Relaxed structures: Fm-3m PtIn2(111) on Fm-3m Au(111)

3 cells of PtIn2(111) on 7 of Au(111), with [11-2] along [2-31]; the film is strained by −1.7% and −1.7% in the plane and +2.3% along its normal. The learned potential PET-MAD placed the film on the substrate, for up to three pairs of terminations. DFT then relaxed up to 6 Å on each side of the interface, with the rest of the substrate held and the rest of the film rigid, and the same atoms of each slab alone.

The interface (35 Au, 24 In and 12 Pt atoms), relaxed in r2SCAN+rVV10:
71
Lattice="-1.4537 7.5535 0 -5.8147 -5.0357 0 0 0 38.4" pbc="T T F"
Au -5.813 -3.36 6.746
Au -4.359 -0.842 6.746
Au -1.452 -0.842 6.746
Au -5.813 1.676 6.746
Au -2.906 1.676 6.746
Au -4.359 4.194 6.746
Au -1.452 4.194 6.746
Au -4.361 -2.522 9.174
Au -5.814 -0.004 9.174
Au -2.907 -0.004 9.174
Au -4.361 2.514 9.174
Au -1.454 2.514 9.174
Au -2.907 5.032 9.174
Au -1.453 7.55 9.174
Au -5.815 -1.679 11.545
Au -2.907 -1.679 11.545
Au -4.361 0.839 11.545
Au -1.454 0.839 11.545
Au -5.815 3.357 11.545
Au -2.907 3.357 11.545
Au -1.454 5.875 11.545
Au -5.814 -3.293 13.861
Au -1.491 -0.858 13.856
Au -4.354 -0.832 13.909
Au -5.757 1.665 13.857
Au -2.871 1.718 13.969
Au -4.36 4.171 13.982
Au -1.483 4.223 13.97
Au -7.252 2.528 16.037
Au -4.322 -2.541 16.338
Au -5.85 0.005 16.309
Au -2.876 0.07 16.299
Au -2.93 5.161 16.445
Au -4.417 2.461 16.483
Au -1.342 2.513 16.455
In -4.309 -0.776 18.535
In -5.755 -4.969 18.65
In -2.857 3.419 18.588
Pt -6.245 -2.454 19.454
Pt -1.879 -1.618 19.452
Pt -4.785 1.741 19.46
In -3.816 -3.281 20.428
In -6.714 0.056 20.428
In -2.372 0.895 20.427
In -6.254 -2.451 22.219
In -1.888 -1.61 22.218
In -4.796 1.75 22.221
Pt -3.83 -3.286 23.191
Pt -6.736 0.07 23.191
Pt -2.375 0.908 23.192
In -5.763 -4.968 24.148
In -4.309 -0.772 24.148
In -2.855 3.424 24.148
In -3.825 -3.29 25.964
In -6.732 0.067 25.964
In -2.371 0.907 25.964
Pt -5.762 -4.968 26.942
Pt -4.309 -0.772 26.942
Pt -2.855 3.424 26.942
In -6.244 -2.449 27.912
In -1.883 -1.61 27.912
In -4.791 1.747 27.912
In -5.759 -4.968 29.713
In -4.305 -0.771 29.713
In -2.851 3.425 29.713
Pt -6.243 -2.451 30.707
Pt -1.882 -1.612 30.707
Pt -4.79 1.745 30.707
In -3.82 -3.29 31.604
In -6.727 0.067 31.604
In -2.366 0.906 31.604

The strained slab of Fm-3m PtIn2(111) alone (24 In and 12 Pt atoms), relaxed in r2SCAN+rVV10:
36
Lattice="-1.4537 7.5535 0 -5.8147 -5.0357 0 0 0 26.88" pbc="T T F"
In -5.754 -4.967 6.864
In -4.301 -0.771 6.864
In -2.847 3.426 6.864
Pt -6.231 -2.452 7.824
Pt -1.87 -1.612 7.824
Pt -4.778 1.745 7.824
In -3.809 -3.291 8.787
In -6.716 0.067 8.787
In -2.355 0.906 8.787
In -6.246 -2.444 10.593
In -1.885 -1.605 10.593
In -4.792 1.752 10.593
Pt -3.823 -3.283 11.565
Pt -6.731 0.074 11.565
Pt -2.37 0.913 11.565
In -5.757 -4.963 12.525
In -4.303 -0.767 12.525
In -2.85 3.43 12.525
In -3.819 -3.284 14.341
In -6.726 0.073 14.341
In -2.365 0.912 14.341
Pt -5.757 -4.963 15.319
Pt -4.303 -0.767 15.319
Pt -2.849 3.43 15.319
In -6.239 -2.444 16.289
In -1.878 -1.605 16.289
In -4.785 1.753 16.289
In -5.753 -4.962 18.09
In -4.299 -0.766 18.09
In -2.846 3.431 18.09
Pt -6.238 -2.446 19.085
Pt -1.876 -1.607 19.085
Pt -4.784 1.75 19.085
In -3.814 -3.285 19.982
In -6.722 0.072 19.982
In -2.361 0.912 19.982
